Relaxed structures: Fm-3m HfC(100) on Pmn21 AgCd2GaS4(100)

9 cells of HfC(100) on 2 of AgCd2GaS4(100), with [01-1] along [01-1]; the film is strained by −0.7% and −4.9% in the plane and +1.1% along its normal. The learned potential PET-MAD placed the film on the substrate, for up to three pairs of terminations. DFT then relaxed up to 6 Å on each side of the interface, with the rest of the substrate held and the rest of the film rigid, and the same atoms of each slab alone.

The interface (12 Ag, 45 C, 24 Cd, 12 Ga, 45 Hf and 48 S atoms), relaxed in r2SCAN+rVV10:
186
Lattice="6.6091 6.9023 0 -6.6091 6.9023 0 0 0 48" pbc="T T F"
S -3.925 4.896 6.78
S 2.685 4.896 6.78
S -0.669 2.275 7.338
S -0.669 9.177 7.338
Cd 0.461 4.504 7.635
Cd 0.461 11.406 7.635
Cd -3.073 9.73 7.708
Cd 3.536 9.73 7.708
Ag -3.375 5.634 9.124
Ag 3.234 5.634 9.124
Ga 0.045 1.249 9.22
S -0.772 6.006 9.231
S -4.268 8.111 9.217
S 2.342 8.111 9.217
Ga 0.045 8.152 9.22
S -0.772 12.908 9.231
S -0.717 2.262 11.135
S -0.717 9.165 11.135
Cd 0.034 4.694 11.239
Cd 0.034 11.596 11.239
Cd -3.259 9.117 11.296
Cd 3.35 9.117 11.296
S -4.028 4.654 11.395
S 2.581 4.654 11.395
Ag 0.008 1.112 13.296
Ga -3.293 5.688 13.296
S -1.018 5.676 13.296
Ga 3.316 5.688 13.296
S -4.067 7.831 13.296
S 2.542 7.831 13.296
Ag 0.008 8.015 13.296
S -1.018 12.578 13.296
S -4.042 4.667 15.192
S 2.567 4.667 15.192
Cd -3.274 9.146 15.308
Cd 3.335 9.146 15.308
Cd 0.03 4.659 15.352
Cd 0.03 11.561 15.352
S -0.737 2.236 15.468
S -0.737 9.138 15.468
Ga 0.011 1.214 17.364
Ag -3.297 5.79 17.364
Ag 3.312 5.79 17.364
S -0.762 5.974 17.364
S -4.323 8.129 17.364
Ga 0.011 8.116 17.364
S 2.287 8.129 17.364
S -0.762 12.876 17.364
S -0.737 2.236 19.26
S -0.737 9.138 19.26
Cd 0.03 4.659 19.375
Cd -3.274 9.146 19.42
Cd 3.335 9.146 19.42
Cd 0.03 11.561 19.375
S -4.042 4.667 19.535
S 2.567 4.667 19.535
Ag 0.008 1.112 21.431
Ga -3.293 5.688 21.431
S -1.018 5.676 21.431
Ga 3.316 5.688 21.431
S -4.067 7.831 21.431
S 2.542 7.831 21.431
Ag 0.008 8.015 21.431
S -1.018 12.578 21.431
S -4.042 4.667 23.328
S 2.567 4.667 23.328
Cd -3.274 9.146 23.443
Cd 3.335 9.146 23.443
Cd 0.03 4.659 23.488
Cd 0.03 11.561 23.488
S -0.737 2.236 23.603
S -0.737 9.138 23.603
S 2.257 7.963 25.389
Ga 0.031 1.14 25.455
Ag -3.336 5.827 25.544
S -0.805 6.019 25.459
S -4.305 8.188 25.518
Ga -0.011 8.152 25.521
S -0.804 12.836 25.484
Ag 3.236 5.587 25.708
S -0.674 2.446 27.147
Cd 0.458 4.769 27.196
Cd 3.419 9.237 27.188
S -4.265 4.567 27.529
S -0.75 9.09 27.505
Cd -3.293 9.153 27.635
Cd -0.18 11.584 27.645
S 2.769 4.726 28.126
S -1.062 5.061 29.19
S 5.666 6.485 29.232
S 2.312 8.361 29.303
S -3.943 7.464 29.369
Ga -3.316 5.231 29.477
Ag -0.955 7.606 29.632
Ag -0.869 2.229 29.67
Ga 3.452 6.496 29.658
C -3.36 4.668 31.511
Hf -1.086 4.66 31.774
C 3.314 6.875 31.797
Hf -3.341 7.044 31.849
Hf 3.246 9.246 31.758
C -1.116 2.355 31.871
C 1.093 4.653 31.919
Hf 5.548 6.909 31.866
C -1.107 7.013 31.9
Hf 1.085 6.965 31.928
Hf 1.115 2.36 31.985
Hf 3.291 4.612 32.024
C -5.53 6.951 32.031
C -3.313 9.301 32.002
Hf -1.107 9.307 32.027
C 1.067 9.297 31.998
C -1.106 11.521 31.98
Hf 1.068 11.561 32.003
Hf -1.132 2.362 34.192
C 1.079 2.365 34.228
C -1.134 4.663 34.187
Hf 1.074 4.662 34.246
C 3.291 4.669 34.248
C -3.308 6.944 34.239
Hf -1.124 6.947 34.222
Hf -5.514 6.959 34.247
C 1.096 6.955 34.197
Hf 3.306 6.959 34.234
C 5.484 6.957 34.247
Hf 1.111 9.256 34.24
C 3.301 9.265 34.169
C 1.109 11.565 34.228
Hf -3.303 4.665 34.279
Hf -3.315 9.251 34.278
C -1.113 9.256 34.269
Hf -1.113 11.574 34.283
C -1.113 2.358 36.578
Hf 1.09 2.358 36.578
C -3.316 4.659 36.578
Hf -1.113 4.659 36.578
C 1.09 4.659 36.578
Hf 3.293 4.659 36.578
C -5.519 6.959 36.578
Hf -3.316 6.959 36.578
C -1.113 6.959 36.578
Hf 1.09 6.959 36.578
C 3.293 6.959 36.578
Hf 5.496 6.959 36.578
C -3.316 9.26 36.578
Hf -1.113 9.26 36.578
C 1.09 9.26 36.578
Hf 3.293 9.26 36.578
C -1.113 11.561 36.578
Hf 1.09 11.561 36.578
Hf -1.113 2.359 38.875
C 1.089 2.356 38.938
Hf -3.316 4.66 38.875
C -1.114 4.657 38.938
Hf 1.09 4.66 38.875
C 3.292 4.657 38.938
Hf -5.519 6.961 38.875
C -3.317 6.957 38.938
Hf -1.113 6.961 38.875
C 1.089 6.957 38.938
Hf 3.293 6.961 38.875
C 5.495 6.957 38.938
Hf -3.316 9.261 38.875
C -1.114 9.258 38.938
Hf 1.09 9.261 38.875
C 3.292 9.258 38.938
Hf -1.113 11.562 38.875
C 1.089 11.559 38.938
Hf 1.09 2.357 41.161
Hf -1.113 4.657 41.161
Hf 3.293 4.657 41.161
Hf -3.316 6.958 41.161
Hf 1.09 6.958 41.161
Hf 5.496 6.958 41.161
Hf -1.113 9.259 41.161
Hf 3.293 9.259 41.161
Hf 1.09 11.56 41.161
C -1.112 2.356 41.253
C -3.316 4.657 41.253
C 1.091 4.657 41.253
C -5.519 6.957 41.253
C -1.112 6.957 41.253
C 3.294 6.957 41.253
C -3.316 9.258 41.253
C 1.09 9.258 41.253
C -1.113 11.559 41.253

The strained slab of Fm-3m HfC(100) alone (45 C and 45 Hf atoms), relaxed in r2SCAN+rVV10:
90
Lattice="6.6091 6.9023 0 -6.6091 6.9023 0 0 0 22.4" pbc="T T F"
C -1.105 2.36 6.519
C -3.308 4.661 6.52
C 1.098 4.661 6.519
C -5.511 6.962 6.52
C -1.105 6.962 6.519
C 3.301 6.962 6.519
C -3.308 9.262 6.519
C 1.098 9.262 6.52
C -1.105 11.563 6.519
Hf 1.098 2.362 6.591
Hf -1.105 4.662 6.591
Hf 3.301 4.662 6.591
Hf -3.308 6.963 6.591
Hf 1.098 6.963 6.591
Hf 5.504 6.963 6.591
Hf -1.105 9.264 6.591
Hf 3.301 9.264 6.591
Hf 1.098 11.565 6.591
C 1.098 2.361 8.849
C -1.105 4.662 8.849
C 3.301 4.662 8.849
C -3.308 6.963 8.849
C 1.098 6.963 8.849
C 5.504 6.963 8.849
C -1.105 9.263 8.849
C 3.301 9.263 8.849
C 1.098 11.564 8.849
Hf -1.105 2.361 8.874
Hf -3.308 4.662 8.874
Hf 1.098 4.662 8.873
Hf -5.511 6.963 8.873
Hf -1.105 6.963 8.873
Hf 3.301 6.963 8.873
Hf -3.308 9.264 8.874
Hf 1.098 9.264 8.873
Hf -1.105 11.564 8.874
C -1.105 2.361 11.2
Hf 1.098 2.361 11.2
C -3.308 4.662 11.2
Hf -1.105 4.662 11.2
C 1.098 4.662 11.2
Hf 3.301 4.662 11.2
C -5.511 6.963 11.2
Hf -3.308 6.963 11.2
C -1.105 6.963 11.2
Hf 1.098 6.963 11.2
C 3.301 6.963 11.2
Hf 5.504 6.963 11.2
C -3.308 9.264 11.2
Hf -1.105 9.264 11.2
C 1.098 9.264 11.2
Hf 3.301 9.264 11.2
C -1.105 11.564 11.2
Hf 1.098 11.564 11.2
Hf -1.105 2.362 13.497
Hf -3.308 4.663 13.497
Hf 1.098 4.663 13.497
Hf -5.511 6.964 13.497
Hf -1.105 6.964 13.497
Hf 3.301 6.964 13.497
Hf -3.308 9.265 13.497
Hf 1.098 9.265 13.497
Hf -1.105 11.566 13.497
C 1.097 2.359 13.56
C -1.106 4.66 13.56
C 3.3 4.66 13.56
C -3.309 6.961 13.56
C 1.097 6.961 13.56
C 5.503 6.961 13.56
C -1.106 9.262 13.56
C 3.3 9.262 13.56
C 1.097 11.562 13.56
Hf 1.098 2.36 15.782
Hf -1.105 4.661 15.782
Hf 3.301 4.661 15.782
Hf -3.308 6.962 15.782
Hf 1.098 6.962 15.782
Hf 5.504 6.962 15.782
Hf -1.105 9.262 15.782
Hf 3.301 9.262 15.782
Hf 1.098 11.563 15.782
C -1.105 2.359 15.874
C -3.308 4.66 15.874
C 1.098 4.66 15.874
C -5.511 6.961 15.874
C -1.105 6.961 15.874
C 3.302 6.961 15.874
C -3.308 9.261 15.874
C 1.098 9.261 15.874
C -1.105 11.562 15.874

The interface (12 Ag, 45 C, 24 Cd, 12 Ga, 45 Hf and 48 S atoms), relaxed in r2SCAN+rVV10:
186
Lattice="6.6091 6.9023 0 -6.6091 6.9023 0 0 0 48" pbc="T T F"
S -4.349 8.338 6.804
S 2.26 8.338 6.804
S -0.699 5.937 6.9
S -0.699 12.839 6.9
Ga 0.283 0.88 7.531
Ag -3.08 6.31 7.513
Ag 3.529 6.31 7.513
Ga 0.283 7.782 7.531
Cd 0.031 4.655 8.933
Cd 0.031 11.557 8.933
S -0.746 2.232 8.983
Cd -3.31 9.129 8.956
S -0.746 9.135 8.983
Cd 3.299 9.129 8.956
S -4.037 4.667 9.187
S 2.572 4.667 9.187
Ag 0.047 1.029 11.145
S -1.01 5.622 11.056
Ga -3.289 5.684 11.08
Ga 3.32 5.684 11.08
S -4.026 7.848 11.053
S 2.583 7.848 11.053
Ag 0.047 7.931 11.145
S -1.01 12.524 11.056
S -4.042 4.667 12.971
S 2.567 4.667 12.971
Cd 0.03 4.659 13.131
Cd -3.274 9.146 13.086
Cd 3.335 9.146 13.086
Cd 0.03 11.561 13.131
S -0.737 2.236 13.246
S -0.737 9.138 13.246
Ga 0.011 1.214 15.143
Ag -3.297 5.79 15.143
Ag 3.312 5.79 15.143
S -0.762 5.974 15.143
S -4.323 8.129 15.143
Ga 0.011 8.116 15.143
S 2.287 8.129 15.143
S -0.762 12.876 15.143
S -0.737 2.236 17.039
S -0.737 9.138 17.039
Cd 0.03 4.659 17.154
Cd -3.274 9.146 17.199
Cd 3.335 9.146 17.199
Cd 0.03 11.561 17.154
S -4.042 4.667 17.314
S 2.567 4.667 17.314
Ag 0.008 1.112 19.21
Ga -3.293 5.688 19.21
S -1.018 5.676 19.21
Ga 3.316 5.688 19.21
S -4.067 7.831 19.21
S 2.542 7.831 19.21
Ag 0.008 8.015 19.21
S -1.018 12.578 19.21
S -4.042 4.667 21.106
S 2.567 4.667 21.106
Cd -3.274 9.146 21.222
Cd 3.335 9.146 21.222
Cd 0.03 4.659 21.266
Cd 0.03 11.561 21.266
S -0.737 2.236 21.382
S -0.737 9.138 21.382
Ga 0.011 1.214 23.278
Ag -3.297 5.79 23.278
Ag 3.312 5.79 23.278
S -0.762 5.974 23.278
S -4.323 8.129 23.278
Ga 0.011 8.116 23.278
S 2.287 8.129 23.278
S -0.762 12.876 23.278
S -0.8 2.321 25.084
S -0.751 9.091 25.176
Cd 0.097 11.47 25.233
S 2.469 4.57 25.344
Cd 3.288 9.229 25.332
Cd -0.062 4.747 25.374
Cd -3.292 9.057 25.389
S -4 4.763 25.529
Ag 0.365 1.018 26.827
Ga 3.227 5.699 27.135
S 5.492 5.765 27.062
S 2.408 7.834 27.238
Ag -0.132 7.907 27.404
S -1.012 5.547 27.606
Ga -3.309 5.622 27.571
S -3.881 7.857 27.564
S -0.684 1.569 29.095
S 2.441 4.935 29.139
S -0.614 9.584 29.229
S -4.209 4.476 29.284
Cd -3.087 9.587 29.338
Cd -0.241 12.123 29.316
Cd -0.263 4.008 29.439
Cd 3.405 8.437 29.414
Hf -0.726 1.072 31.639
C -0.744 12.551 31.645
C 3.616 7.976 31.721
C -0.751 3.433 31.8
Hf 3.608 5.643 31.803
Hf -0.745 10.194 31.755
Hf -2.989 3.429 31.897
Hf -5.122 5.653 31.883
C -5.147 7.952 31.894
C -2.97 10.225 31.857
Hf 1.458 3.365 31.985
C -2.936 5.698 31.983
Hf -0.757 5.698 32.031
C 1.425 5.676 31.958
Hf -2.959 7.929 32.015
C -0.765 7.913 31.993
Hf 1.415 7.96 31.972
C 1.436 10.247 31.973
C 3.667 5.669 34.13
C -0.769 1.06 34.169
Hf -0.765 3.348 34.224
C -2.951 3.354 34.18
C 1.441 3.358 34.199
C -5.182 5.664 34.183
Hf 1.458 5.667 34.237
Hf -5.188 7.955 34.206
C -2.966 7.971 34.234
C 1.455 7.965 34.209
Hf 3.669 7.965 34.189
Hf -2.941 10.272 34.212
C -0.764 10.274 34.22
Hf 1.432 10.273 34.204
Hf -0.762 12.566 34.179
Hf -2.968 5.657 34.252
C -0.755 5.654 34.251
Hf -0.758 7.985 34.252
Hf -0.758 1.062 36.549
Hf -2.961 3.363 36.549
C -0.758 3.363 36.549
Hf 1.445 3.363 36.549
Hf -5.164 5.664 36.549
C -2.961 5.664 36.549
Hf -0.758 5.664 36.549
C 1.445 5.664 36.549
Hf 3.648 5.664 36.549
C -5.164 7.965 36.549
Hf -2.961 7.965 36.549
C -0.758 7.965 36.549
Hf 1.445 7.965 36.549
C 3.648 7.965 36.549
C -2.961 10.265 36.549
Hf -0.758 10.265 36.549
C 1.445 10.265 36.549
C -0.758 12.566 36.549
Hf -0.758 3.364 38.846
Hf -2.961 5.665 38.846
Hf 1.445 5.665 38.846
Hf -5.164 7.966 38.846
Hf -0.758 7.966 38.846
Hf 3.648 7.966 38.846
Hf -2.961 10.267 38.846
Hf 1.445 10.267 38.846
Hf -0.758 12.567 38.846
C -0.759 1.06 38.909
C -2.962 3.361 38.909
C 1.444 3.361 38.909
C -5.165 5.662 38.909
C -0.759 5.662 38.909
C 3.647 5.662 38.909
C -2.962 7.963 38.909
C 1.444 7.963 38.909
C -0.759 10.263 38.909
Hf -0.758 1.061 41.132
Hf -2.961 3.362 41.132
Hf 1.445 3.362 41.132
Hf -5.164 5.663 41.132
Hf -0.758 5.663 41.132
Hf 3.648 5.663 41.132
Hf -2.961 7.963 41.132
Hf 1.445 7.963 41.132
Hf -0.758 10.264 41.132
C -0.758 3.361 41.224
C -2.961 5.662 41.224
C 1.445 5.662 41.224
C -5.164 7.962 41.224
C -0.758 7.962 41.224
C 3.648 7.962 41.224
C -2.961 10.263 41.224
C 1.446 10.263 41.224
C -0.758 12.564 41.224
